Relaxed structures: Pnma LaGaO3(100) on F-43m CdTe(110)

2 cells of LaGaO3(100) on 3 of CdTe(110), with [010] along [1-1-2]; the film is strained by +2.9% and +2.6% in the plane and −1.9% along its normal. The learned potential PET-MAD placed the film on the substrate, for up to three pairs of terminations. DFT then relaxed up to 6 Å on each side of the interface, with the rest of the substrate held and the rest of the film rigid, and the same atoms of each slab alone.

The strained slab of Pnma LaGaO3(100) alone (28 Ga, 28 La and 84 O atoms), relaxed in r2SCAN+rVV10:
140
Lattice="4.6152 6.5269 0 -9.2304 6.5269 0 0 0 32" pbc="T T F"
O 0.589 4.044 6.886
O -4.032 7.314 6.891
O -0.124 9.518 6.92
O -4.742 12.778 6.92
Ga -0.766 4.971 7.801
La 2.465 5.063 7.84
O -0.378 6.794 7.833
Ga -5.387 8.239 7.809
La -2.15 8.327 7.838
O -4.981 10.063 7.844
La 0.048 1.904 7.922
O -2.011 3.53 7.883
La -4.573 5.173 7.924
O -6.635 6.798 7.883
Ga 1.17 8.719 7.928
Ga -3.45 11.975 7.928
O 2.311 7.422 8.676
O -2.297 10.689 8.677
O -2.626 5.882 9.199
O -7.234 9.15 9.195
O -0.01 4.668 9.485
O -4.633 7.927 9.491
O 0.381 9.373 9.555
O -4.237 12.635 9.555
O 2.651 5.085 10.513
La 0.043 6.845 10.512
O -1.964 8.348 10.508
La -4.575 10.106 10.515
O -0.35 2.143 10.581
Ga 1.148 3.603 10.592
La -2.218 3.719 10.629
O -4.968 5.407 10.588
Ga -3.469 6.865 10.594
Ga 3.542 6.861 10.649
La -6.836 6.979 10.63
Ga -1.074 10.124 10.648
O 2.021 7.524 11.726
O -2.597 10.786 11.726
O 0.239 4.703 11.95
O -2.438 5.873 11.98
O -4.373 7.968 11.952
O -7.053 9.136 11.978
O 0.036 9.654 12.179
O -4.578 12.919 12.179
La 2.347 5.268 13.204
La -2.268 8.531 13.204
O -1.92 3.4 13.253
Ga -1.086 5.247 13.297
O -6.535 6.663 13.253
O -0.252 7.095 13.339
Ga -5.701 8.511 13.297
Ga 1.221 8.511 13.297
O -4.867 10.358 13.339
Ga -3.395 11.774 13.297
La 0.091 1.961 13.39
La -4.524 5.224 13.39
O 0.367 4.594 14.5
O 2.314 7.366 14.5
O -4.248 7.857 14.5
O -2.302 10.63 14.5
O -2.298 5.733 14.789
O -6.913 8.997 14.789
O 0.365 9.493 14.784
O -4.25 12.757 14.784
O -0.252 2.2 15.947
O -4.867 5.464 15.947
La 0.093 6.855 15.901
La -4.522 10.119 15.901
Ga 1.221 3.616 15.991
O 2.696 5.031 16.033
Ga -3.394 6.879 15.991
Ga 3.529 6.878 15.99
O -1.919 8.295 16.033
Ga -1.086 10.142 15.99
La -2.269 3.636 16.085
La -6.884 6.9 16.085
O 0.127 4.759 17.195
O 2.078 7.525 17.2
O -4.489 8.023 17.195
O -2.537 10.789 17.2
O -2.542 5.898 17.48
O -7.157 9.161 17.48
O 0.131 9.653 17.478
O -4.484 12.916 17.478
O -1.92 3.4 18.642
La 2.347 5.268 18.593
O -6.535 6.663 18.642
La -2.268 8.531 18.593
Ga -1.086 5.247 18.686
O -0.252 7.095 18.727
Ga -5.701 8.511 18.686
Ga 1.221 8.511 18.686
O -4.867 10.358 18.727
Ga -3.395 11.774 18.686
La 0.091 1.961 18.779
La -4.524 5.224 18.779
O 0.367 4.594 19.888
O 2.314 7.366 19.889
O -4.248 7.857 19.888
O -2.302 10.63 19.889
O -2.357 5.75 20.073
O -6.973 9.014 20.073
O -4.216 3.02 20.236
O -8.832 6.284 20.236
La 0.051 6.749 21.35
Ga 3.492 6.907 21.33
La -4.565 10.013 21.35
Ga -1.123 10.17 21.33
Ga 1.289 3.624 21.375
O 2.834 5.076 21.425
Ga -3.326 6.888 21.375
O -1.781 8.339 21.425
O -0.232 2.16 21.466
La -2.267 3.654 21.541
O -4.848 5.424 21.466
La -6.882 6.918 21.541
O 2.067 7.616 22.484
O -2.549 10.879 22.484
O -2.242 5.828 22.555
O -6.857 9.092 22.555
O 0.434 4.659 22.696
O -4.181 7.923 22.696
O 0.19 9.61 23.351
O -4.425 12.873 23.351
La 2.378 5.33 24.037
La -2.238 8.593 24.037
O -0.185 6.96 24.128
Ga 1.249 8.27 24.103
O -4.8 10.224 24.128
Ga -3.366 11.534 24.103
La -0.049 2.174 24.167
O -1.733 3.745 24.217
La -4.664 5.438 24.167
Ga -1.456 5.566 24.241
O -6.348 7.008 24.217
Ga -6.072 8.829 24.241
O 1.802 3.241 25.137
O -2.813 6.505 25.137
O 2.563 7.501 25.106
O -2.053 10.764 25.106

The interface (30 Cd, 28 Ga, 28 La, 84 O and 30 Te atoms), relaxed in r2SCAN+rVV10:
200
Lattice="4.6152 6.5269 0 -9.2304 6.5269 0 0 0 56" pbc="T T F"
Te -4.618 5.041 7.399
Te -0.002 5.041 7.399
Te -4.618 11.568 7.399
Cd -2.311 3.733 8.206
Cd 2.304 3.733 8.206
Cd -2.311 10.26 8.206
Cd -4.616 6.459 9.819
Cd -0.001 6.459 9.819
Cd -4.616 12.986 9.819
Te -6.926 8.105 9.948
Te -2.31 8.105 9.948
Te 2.305 8.106 9.948
Cd -2.308 3.264 12.21
Cd 2.308 3.264 12.21
Te -4.615 4.895 12.21
Te 0 4.895 12.21
Cd -2.308 9.79 12.21
Te -4.615 11.422 12.21
Cd 0 0 14.518
Te -2.308 1.632 14.518
Cd -4.615 6.527 14.518
Cd 0 6.527 14.518
Te -6.923 8.159 14.518
Te -2.308 8.159 14.518
Cd -2.308 3.264 16.825
Cd 2.308 3.264 16.825
Te -4.615 4.895 16.825
Te 0 4.895 16.825
Cd -2.308 9.79 16.825
Te -4.615 11.422 16.825
Cd 0 0 19.133
Te -2.308 1.632 19.133
Cd -4.615 6.527 19.133
Cd 0 6.527 19.133
Te -6.923 8.159 19.133
Te -2.308 8.159 19.133
Cd -2.308 3.264 21.441
Cd 2.308 3.263 21.441
Te -4.615 4.895 21.441
Te 0 4.895 21.441
Cd -2.308 9.79 21.441
Te -4.615 11.422 21.441
Cd 0 0 23.748
Te -2.308 1.632 23.748
Cd -4.615 6.527 23.748
Cd 0 6.527 23.748
Te -6.923 8.159 23.748
Te -2.308 8.159 23.748
Cd 2.141 3.46 25.875
Te -4.634 11.339 25.932
Te -4.453 4.782 26.03
Cd -2.254 9.874 25.963
Te -0.124 5.053 26.17
Cd -2.117 3.021 26.259
Cd -4.637 7.072 27.571
Te -7.029 8.276 28.026
Cd -4.324 12.808 28.242
Cd -0.112 6.895 28.381
Te -2.462 8.533 28.411
Te 2.562 7.91 28.586
O -1.003 6.392 30.325
O -8.385 6.184 30.383
O -3.834 3.207 30.564
O -5.803 9.89 30.583
La 1.4 2.122 31.256
La -3.259 5.353 31.34
Ga -2.396 2.249 31.462
O -1.36 3.995 31.629
Ga -7.039 5.486 31.551
La 3.508 5.49 31.594
Ga 0.038 5.571 31.596
O 1.504 6.915 31.648
O -6.05 7.186 31.566
La -1.028 8.733 31.566
Ga -4.533 8.977 31.551
O -3.009 10.173 31.625
O 1.225 4.314 32.439
O -3.434 7.617 32.383
O -0.761 1.511 32.476
O -5.386 4.786 32.529
O -0.842 6.434 33.045
O -3.37 2.71 33.115
O -8.088 5.96 33.068
O -5.375 9.606 33.163
La -1.098 3.791 34.028
La -5.684 7.091 33.997
Ga 0.041 0.614 34.124
Ga -4.567 3.868 34.137
O -3.128 5.314 34.131
O 3.172 5.699 34.119
O -1.418 8.961 34.117
Ga 2.36 3.843 34.167
Ga -2.26 7.127 34.156
O -7.736 8.55 34.162
La 1.193 7.136 34.286
La -3.403 10.397 34.311
O -1.095 1.72 35.308
O 0.886 4.533 35.291
O -5.695 4.997 35.318
O -3.715 7.81 35.287
O -3.722 2.954 35.699
O -8.338 6.193 35.681
O -1.1 6.644 35.691
O -5.735 9.916 35.726
Ga -2.26 2.229 36.845
La 1.173 2.248 36.752
Ga -6.876 5.493 36.845
La -3.442 5.512 36.752
Ga 0.048 5.492 36.845
O 1.512 6.894 36.801
Ga -4.567 8.756 36.845
O -3.103 10.157 36.801
O -1.416 4.089 36.886
La 3.539 5.478 36.938
O -6.031 7.353 36.886
La -1.077 8.741 36.938
O -0.817 1.58 38.048
O 1.148 4.34 38.047
O -5.432 4.844 38.048
O -3.467 7.604 38.047
O -3.471 2.709 38.332
O -8.087 5.972 38.332
O -0.815 6.473 38.337
O -5.43 9.736 38.337
La -1.075 3.844 39.449
La -5.69 7.107 39.449
Ga 0.048 0.597 39.537
Ga -4.567 3.86 39.537
Ga 2.355 3.86 39.538
O 3.199 5.721 39.494
Ga -2.26 7.124 39.538
O -1.417 8.985 39.494
O -3.103 5.262 39.581
La 1.172 7.144 39.633
O -7.718 8.525 39.581
La -3.443 10.408 39.633
O -1.045 1.75 40.747
O 0.912 4.511 40.742
O -5.66 5.013 40.747
O -3.703 7.775 40.742
O -3.7 2.876 41.025
O -8.315 6.139 41.025
O -1.051 6.647 41.028
O -5.666 9.911 41.028
La 1.173 2.248 42.141
La -3.442 5.512 42.141
Ga -2.26 2.229 42.234
Ga -6.876 5.493 42.234
Ga 0.048 5.492 42.234
O 1.512 6.894 42.19
Ga -4.567 8.756 42.234
O -3.103 10.157 42.19
O -1.416 4.089 42.275
La 3.539 5.478 42.327
O -6.031 7.353 42.275
La -1.077 8.741 42.327
O -0.817 1.58 43.436
O 1.148 4.34 43.436
O -5.432 4.844 43.436
O -3.467 7.604 43.436
O -3.486 2.733 43.746
O -8.101 5.997 43.746
O -0.831 6.479 43.752
O -5.446 9.742 43.752
La -1.113 3.87 44.785
La -5.728 7.134 44.785
Ga 0.05 0.615 44.962
Ga -4.565 3.878 44.962
Ga 2.343 3.852 44.961
O -3.099 5.266 44.968
O 3.208 5.709 44.978
Ga -2.272 7.116 44.961
O -7.715 8.529 44.968
O -1.407 8.973 44.978
La 1.124 7.182 45.086
La -3.491 10.446 45.086
O -1.098 1.789 45.998
O 0.852 4.543 45.997
O -5.714 5.052 45.998
O -3.763 7.807 45.997
O -3.708 2.941 46.603
O -8.324 6.204 46.603
O -1.113 6.622 46.597
O -5.729 9.885 46.597
O 1.4 6.973 47.48
O -3.215 10.237 47.48
Ga -2.096 2.244 47.553
La 1.128 2.287 47.584
Ga 0.095 5.337 47.551
Ga -6.711 5.507 47.553
La -3.487 5.55 47.584
Ga -4.52 8.6 47.551
O -1.476 4.126 47.656
O -6.091 7.389 47.656
La 3.309 5.637 47.764
La -1.306 8.9 47.764
O -0.819 1.337 48.602
O 1.373 4.424 48.602
O -5.434 4.6 48.602
O -3.242 7.687 48.602

The strained slab of Pnma LaGaO3(100) alone (28 Ga, 28 La and 84 O atoms), relaxed in r2SCAN+rVV10:
140
Lattice="4.6152 6.5269 0 -9.2304 6.5269 0 0 0 32" pbc="T T F"
O -3.715 3.131 6.96
O -8.331 6.394 6.96
O -1.282 6.567 6.959
O -5.897 9.83 6.959
La 1.377 2.111 7.777
La -3.239 5.374 7.777
O 1.546 6.887 7.905
O -3.069 10.15 7.904
Ga -2.426 2.239 7.997
Ga -7.042 5.503 7.997
La 3.564 5.457 7.96
Ga -0.011 5.652 7.996
La -1.051 8.721 7.96
Ga -4.626 8.916 7.996
O -1.315 4.011 8.051
O -5.93 7.274 8.051
O -0.818 1.51 8.917
O 1.212 4.38 8.912
O -5.434 4.773 8.917
O -3.403 7.644 8.912
O -3.408 2.688 9.569
O -8.023 5.951 9.569
O -0.764 6.426 9.568
O -5.38 9.689 9.568
La -1.063 3.833 10.468
O -3.132 5.298 10.547
La -5.678 7.096 10.468
O -7.747 8.561 10.547
Ga 0.036 0.599 10.581
Ga -4.579 3.862 10.581
Ga 2.356 3.877 10.584
O 3.196 5.719 10.559
Ga -2.26 7.141 10.584
O -1.419 8.982 10.559
La 1.213 7.118 10.751
La -3.402 10.382 10.751
O 0.903 4.544 11.749
O -3.712 7.807 11.749
O -1.078 1.741 11.754
O -5.693 5.004 11.754
O -3.726 2.956 12.149
O -8.341 6.219 12.149
O -1.121 6.645 12.149
O -5.736 9.909 12.149
La 1.173 2.254 13.198
La -3.443 5.517 13.198
O 1.511 6.899 13.247
O -3.104 10.163 13.247
Ga -2.261 2.235 13.291
O -1.416 4.095 13.332
Ga -6.876 5.498 13.291
Ga 0.048 5.498 13.291
O -6.031 7.359 13.332
Ga -4.568 8.761 13.291
La 3.538 5.483 13.384
La -1.077 8.747 13.384
O -0.817 1.586 14.494
O 1.148 4.346 14.493
O -5.432 4.849 14.494
O -3.467 7.609 14.493
O -3.472 2.714 14.778
O -8.087 5.978 14.778
O -0.815 6.478 14.783
O -5.43 9.742 14.783
La -1.075 3.85 15.895
O 3.198 5.727 15.94
La -5.691 7.113 15.895
O -1.417 8.99 15.94
Ga 0.048 0.603 15.983
Ga -4.567 3.866 15.983
Ga 2.355 3.866 15.984
O -3.104 5.267 16.027
Ga -2.261 7.129 15.984
O -7.719 8.531 16.027
La 1.172 7.15 16.079
La -3.443 10.413 16.079
O -1.046 1.755 17.193
O 0.912 4.517 17.188
O -5.661 5.019 17.193
O -3.703 7.781 17.188
O -3.7 2.881 17.471
O -8.315 6.145 17.471
O -1.051 6.653 17.474
O -5.666 9.917 17.474
La 1.173 2.254 18.587
La -3.443 5.517 18.587
O 1.511 6.899 18.636
O -3.104 10.163 18.636
Ga -2.261 2.235 18.68
O -1.416 4.095 18.721
Ga -6.876 5.498 18.68
Ga 0.048 5.498 18.68
O -6.031 7.359 18.721
Ga -4.568 8.761 18.68
La 3.538 5.483 18.773
La -1.077 8.747 18.773
O -0.817 1.586 19.882
O 1.148 4.346 19.882
O -5.432 4.849 19.882
O -3.467 7.609 19.882
O -3.487 2.739 20.192
O -8.102 6.002 20.192
O -0.831 6.485 20.198
O -5.446 9.748 20.198
La -1.113 3.876 21.232
La -5.728 7.139 21.232
Ga 0.05 0.621 21.408
Ga -4.565 3.884 21.408
Ga 2.342 3.858 21.407
O -3.1 5.271 21.414
O 3.208 5.715 21.424
Ga -2.273 7.121 21.407
O -7.715 8.535 21.414
O -1.408 8.979 21.424
La 1.124 7.188 21.532
La -3.492 10.451 21.532
O -1.099 1.795 22.444
O 0.852 4.549 22.443
O -5.714 5.058 22.444
O -3.764 7.813 22.443
O -3.709 2.947 23.049
O -8.324 6.21 23.049
O -1.114 6.628 23.043
O -5.729 9.891 23.043
O 1.4 6.979 23.926
O -3.216 10.243 23.926
Ga -2.096 2.249 23.999
La 1.128 2.292 24.03
Ga 0.095 5.342 23.997
Ga -6.711 5.513 23.999
La -3.487 5.556 24.03
Ga -4.521 8.606 23.997
O -1.476 4.132 24.102
O -6.091 7.395 24.102
La 3.308 5.643 24.21
La -1.307 8.906 24.21
O -0.819 1.343 25.049
O 1.373 4.429 25.048
O -5.434 4.606 25.049
O -3.242 7.693 25.048
